Relaxed structures: Fm-3m BaF2(111) on P43212 SiO2(100)

4 cells of BaF2(111) on 1 of SiO2(100), with [1-21] along [010]; the film is strained by −0.3% and −1.3% in the plane and +0.8% along its normal. The learned potential PET-MAD placed the film on the substrate, for up to three pairs of terminations. DFT then relaxed up to 6 Å on each side of the interface, with the rest of the substrate held and the rest of the film rigid, and the same atoms of each slab alone.

The interface (24 Ba, 48 F, 60 O and 30 Si atoms), relaxed in r2SCAN+rVV10:
162
Lattice="7.5179 0 0 0 8.595 0 0 0 51.84" pbc="T T F"
O 1.746 5.461 6.589
O 6.848 4.099 6.904
O 4.313 3.102 7.027
O 6.263 0.838 7.176
Si 3.008 2.274 7.417
O 1.6 2.917 7.414
Si 0.925 4.5 7.43
Si 5.441 4.102 7.554
O 3.165 0.785 7.825
Si 6.784 0.25 8.507
O 4.909 5.172 8.546
O 0.836 8.269 8.613
O 0.649 4.699 9.023
Si 2.357 8.466 8.997
O 3.238 7.124 9.067
O 5.908 7.562 9.142
Si 4.71 6.573 9.443
O 6.763 1.399 9.699
O 2.578 0.732 10.354
Si 0.804 4.277 10.566
O 2.097 3.292 10.733
O 4.579 2.41 10.832
Si 6.193 2.159 10.969
O 4.678 6.044 10.96
O 6.941 3.594 11.065
Si 3.033 2.043 11.187
O 1.006 5.618 11.423
O 6.575 1.347 12.297
Si 4.401 6.446 12.503
O 2.869 6.871 12.742
O 2.878 1.724 12.751
Si 1.319 6.456 12.762
O 0.436 7.793 12.804
O 5.306 7.718 12.885
Si 6.617 0.01 13.18
O 4.783 5.174 13.408
O 1.024 5.569 14.074
Si 2.858 2.139 14.301
O 1.547 3.026 14.596
O 6.638 0.425 14.73
O 4.195 2.951 14.678
O 6.628 3.872 14.74
Si 5.078 4.288 14.72
Si 0.642 4.298 14.979
O 2.817 0.802 15.184
O 4.701 5.1 16.056
Si 6.876 0 16.262
O 0.88 4.723 16.51
O 0.89 8.17 16.5
Si 2.44 8.585 16.521
O 3.323 7.248 16.563
O 5.971 7.323 16.644
Si 4.659 6.437 16.939
O 6.494 1.272 17.167
O 2.735 0.877 17.832
Si 0.9 4.307 18.06
O 2.212 3.421 18.355
O 7.082 3.495 18.437
Si 6.199 2.158 18.479
O 4.649 2.574 18.499
O 4.639 6.021 18.489
Si 3.117 2.149 18.738
O 0.942 5.644 18.943
O 6.611 1.321 19.787
Si 4.458 6.412 20.038
O 2.788 1.769 20.256
Si 1.343 6.382 20.328
O 2.911 6.781 20.281
O 0.476 7.748 20.392
O 5.333 7.713 20.41
Si 6.655 0.003 20.699
O 4.977 5.173 20.95
O 1.108 5.508 21.648
Si 3.011 2.18 21.79
O 4.497 2.775 21.944
O 6.918 3.697 22.141
Si 5.383 4.095 22.091
O 6.636 0.494 22.237
O 1.92 3.16 22.39
O 2.943 0.786 22.587
Si 0.811 4.313 22.738
O 3.471 6.874 23.077
O 0.97 7.686 23.388
Si 2.496 8.117 23.396
O 5.032 4.798 23.545
Si 7.075 8.488 23.672
Si 4.717 6.313 23.906
O 5.965 7.288 24.002
O 0.799 4.668 24.278
O 7.198 0.833 24.917
F 2.806 8.459 24.937
F 4.177 6.224 25.432
F 4.026 2.201 25.747
Ba 1.537 2.228 26.448
Ba 1.419 6.254 26.497
Ba 5.137 0.088 26.621
Ba 5.542 4.069 26.565
F 6.452 6.551 27.185
F 3.074 4.432 27.271
F 2.618 8.493 27.439
F 6.577 1.9 27.497
F 0.371 4.239 27.568
F 1.611 2.065 29.102
F 5.28 4.211 29.144
F 1.523 6.424 29.13
F 5.276 8.52 29.184
Ba 2.766 4.245 29.995
Ba 6.563 6.352 30.025
Ba 6.601 2.1 30.091
Ba 2.784 8.533 30.095
F 4.06 2.084 30.963
F 0.301 4.233 30.963
F 4.06 6.382 30.963
F 0.301 8.53 30.963
F 6.554 2.086 32.732
F 2.795 4.235 32.732
F 6.554 6.383 32.732
F 2.795 8.532 32.732
Ba 4.054 2.086 33.638
Ba 0.295 4.234 33.638
Ba 4.054 6.383 33.638
Ba 0.295 8.532 33.638
F 1.554 2.084 34.544
F 5.313 4.233 34.544
F 1.554 6.382 34.544
F 5.313 8.53 34.544
F 4.048 2.086 36.313
F 0.289 4.235 36.313
F 4.048 6.383 36.313
F 0.289 8.532 36.313
Ba 1.548 2.086 37.219
Ba 5.307 4.234 37.219
Ba 1.548 6.383 37.219
Ba 5.307 8.532 37.219
F 6.566 2.084 38.125
F 2.807 4.233 38.125
F 6.566 6.382 38.125
F 2.807 8.53 38.125
F 1.542 2.086 39.894
F 5.301 4.235 39.894
F 1.542 6.383 39.894
F 5.301 8.532 39.894
Ba 6.565 2.085 40.811
Ba 2.806 4.234 40.811
Ba 6.565 6.383 40.811
Ba 2.806 8.531 40.811
F 4.062 2.085 41.736
F 0.303 4.234 41.736
F 4.062 6.383 41.736
F 0.303 8.531 41.736
F 6.558 2.081 43.465
F 2.799 4.23 43.465
F 6.558 6.378 43.465
F 2.799 8.527 43.465
Ba 4.06 2.079 44.39
Ba 0.301 4.228 44.39
Ba 4.06 6.377 44.39
Ba 0.301 8.526 44.39
F 1.555 2.081 45.237
F 5.314 4.229 45.237
F 1.555 6.378 45.237
F 5.314 8.527 45.237

The strained slab of Fm-3m BaF2(111) alone (24 Ba and 48 F atoms), relaxed in r2SCAN+rVV10:
72
Lattice="7.5179 0 0 0 8.595 0 0 0 33.6" pbc="T T F"
F 2.785 1.712 6.993
F 6.544 3.857 6.992
F 2.784 6.008 6.993
F 6.543 8.156 6.993
Ba 0.28 1.711 7.839
Ba 4.039 3.857 7.839
Ba 0.279 6.007 7.84
Ba 4.038 8.157 7.838
F 5.3 1.709 8.763
F 1.54 3.86 8.764
F 5.3 6.007 8.763
F 1.541 8.157 8.763
F 0.278 1.714 10.492
F 4.036 3.862 10.492
F 0.277 6.012 10.492
F 4.037 8.16 10.492
Ba 5.296 1.712 11.419
Ba 1.535 3.86 11.417
Ba 5.295 6.01 11.417
Ba 1.537 8.159 11.418
F 2.798 1.713 12.335
F 6.557 3.862 12.335
F 2.798 6.011 12.335
F 6.557 8.159 12.335
F 5.292 1.715 14.103
F 1.533 3.864 14.103
F 5.292 6.012 14.103
F 1.533 8.161 14.103
Ba 2.792 1.714 15.01
Ba 6.551 3.863 15.01
Ba 2.792 6.012 15.01
Ba 6.551 8.161 15.01
F 0.292 1.713 15.915
F 4.051 3.862 15.915
F 0.292 6.011 15.915
F 4.051 8.159 15.915
F 2.786 1.715 17.684
F 6.545 3.864 17.684
F 2.786 6.012 17.684
F 6.545 8.161 17.684
Ba 0.286 1.714 18.59
Ba 4.045 3.863 18.59
Ba 0.286 6.012 18.59
Ba 4.045 8.161 18.59
F 5.304 1.713 19.496
F 1.545 3.862 19.496
F 5.304 6.011 19.496
F 1.545 8.159 19.496
F 0.28 1.715 21.265
F 4.039 3.864 21.265
F 0.28 6.012 21.265
F 4.039 8.161 21.265
Ba 5.303 1.714 22.183
Ba 1.544 3.863 22.183
Ba 5.303 6.011 22.183
Ba 1.544 8.16 22.183
F 2.8 1.714 23.108
F 6.559 3.863 23.108
F 2.8 6.012 23.108
F 6.559 8.16 23.108
F 5.296 1.71 24.836
F 1.537 3.859 24.836
F 5.296 6.008 24.836
F 1.537 8.156 24.836
Ba 2.798 1.708 25.761
Ba 6.557 3.857 25.761
Ba 2.798 6.006 25.761
Ba 6.557 8.155 25.761
F 0.293 1.71 26.608
F 4.052 3.858 26.608
F 0.293 6.007 26.608
F 4.052 8.156 26.608

The interface (24 Ba, 48 F, 60 O and 30 Si atoms), relaxed in r2SCAN+rVV10:
162
Lattice="7.5179 0 0 0 8.595 0 0 0 51.84" pbc="T T F"
O 5.425 8.326 6.651
O 2.884 1.712 6.875
O 6.811 2.144 7.059
O 0.409 8.173 7.231
Si 6.629 0.675 7.437
Si 4.539 7.324 7.472
O 2.97 7.532 7.57
O 5.07 5.899 7.849
Si 1.45 7.311 7.988
Si 2.995 2.366 8.27
O 1.241 5.816 8.443
O 4.224 3.443 8.48
O 1.683 3.193 8.826
O 6.755 4.187 8.857
Si 5.223 4.587 8.876
O 6.209 0.15 9.008
Si 0.768 4.413 9.213
O 3.239 1.221 9.485
O 1.117 8.314 10.101
O 4.828 5.206 10.307
Si 6.958 0.003 10.453
Si 2.688 0.225 10.584
O 3.623 7.482 10.616
O 0.91 4.816 10.768
O 6.284 7.283 11.137
Si 4.832 6.528 11.208
O 6.717 1.27 11.411
O 2.735 0.877 12.056
Si 0.9 4.307 12.284
O 2.212 3.421 12.578
Si 6.199 2.158 12.702
O 4.649 2.574 12.722
O 7.082 3.495 12.66
O 4.639 6.021 12.713
Si 3.117 2.149 12.961
O 0.942 5.644 13.166
O 6.575 1.347 14.039
Si 4.401 6.446 14.244
O 2.878 1.724 14.492
Si 1.319 6.456 14.503
O 2.869 6.871 14.483
O 0.436 7.793 14.545
O 5.306 7.718 14.627
Si 6.617 0.01 14.921
O 4.783 5.174 15.149
O 1.024 5.569 15.815
Si 2.858 2.139 16.043
O 1.547 3.026 16.337
O 4.195 2.951 16.419
O 6.638 0.425 16.472
O 6.628 3.872 16.481
Si 5.078 4.288 16.461
Si 0.642 4.298 16.72
O 2.817 0.802 16.925
O 4.701 5.1 17.797
Si 6.876 0 18.003
O 0.89 8.17 18.242
O 0.88 4.723 18.251
O 3.323 7.248 18.304
Si 2.44 8.585 18.262
O 5.971 7.323 18.386
Si 4.659 6.437 18.68
O 6.494 1.272 18.908
O 2.719 0.888 19.566
Si 0.859 4.282 19.802
O 4.606 2.659 20.097
Si 6.129 2.137 20.223
O 2.156 3.404 20.191
O 7.06 3.443 20.154
O 4.628 6.148 20.251
Si 3.128 2.147 20.476
O 0.808 5.627 20.688
O 6.274 1.362 21.622
Si 4.136 6.64 21.696
O 2.623 7.179 21.745
Si 1.117 6.638 21.902
O 3.124 1.613 22.008
O 0.139 7.881 21.961
O 5.092 7.711 22.38
O 4.118 5.241 22.514
Si 6.399 0.088 22.647
O 6.505 3.983 22.85
O 1.581 3.21 23.144
O 0.901 5.774 23.295
Si 5.043 4.346 23.421
Si 2.835 2.188 23.494
Si 0.45 4.247 23.483
O 4.178 3.099 23.913
O 6.515 0.404 24.189
F 5.373 5.222 24.735
O 2.551 1.304 24.759
F 0.178 4.036 25.061
F 2.744 6.032 25.717
Ba 4.205 8.145 26.224
Ba 0.235 1.523 26.346
Ba 3.744 3.891 26.636
Ba 0.331 6.229 26.618
F 5.222 1.929 27.108
F 5.322 5.731 27.332
F 1.804 8.292 27.265
F 1.329 3.828 27.388
F 6.518 8.184 27.43
F 4.019 8.157 28.993
F 0.298 1.732 29.055
F 0.344 6.01 29.143
F 3.99 3.836 29.163
Ba 5.33 1.66 29.913
Ba 5.303 6.047 29.972
Ba 1.551 8.194 29.976
Ba 1.505 3.843 30.068
F 2.802 1.712 30.895
F 6.561 3.861 30.895
F 2.802 6.01 30.895
F 6.561 8.158 30.895
F 5.296 1.714 32.664
F 1.537 3.863 32.664
F 5.296 6.011 32.664
F 1.537 8.16 32.664
Ba 2.796 1.714 33.571
Ba 6.555 3.862 33.571
Ba 2.796 6.011 33.571
Ba 6.555 8.16 33.571
F 0.296 1.712 34.476
F 4.055 3.861 34.476
F 0.296 6.01 34.476
F 4.055 8.158 34.476
F 2.79 1.714 36.245
F 6.549 3.863 36.245
F 2.79 6.011 36.245
F 6.549 8.16 36.245
Ba 0.29 1.714 37.152
Ba 4.049 3.862 37.152
Ba 0.29 6.011 37.152
Ba 4.049 8.16 37.152
F 5.308 1.712 38.057
F 1.549 3.861 38.057
F 5.308 6.01 38.057
F 1.549 8.158 38.057
F 0.284 1.714 39.826
F 4.043 3.863 39.826
F 0.284 6.011 39.826
F 4.043 8.16 39.826
Ba 5.307 1.713 40.744
Ba 1.548 3.862 40.744
Ba 5.307 6.011 40.744
Ba 1.548 8.159 40.744
F 2.804 1.713 41.669
F 6.563 3.862 41.669
F 2.804 6.011 41.669
F 6.563 8.159 41.669
F 5.3 1.709 43.397
F 1.541 3.858 43.397
F 5.3 6.007 43.397
F 1.541 8.155 43.397
Ba 2.802 1.707 44.322
Ba 6.561 3.856 44.322
Ba 2.802 6.005 44.322
Ba 6.561 8.154 44.322
F 0.297 1.709 45.169
F 4.056 3.857 45.169
F 0.297 6.006 45.169
F 4.056 8.155 45.169
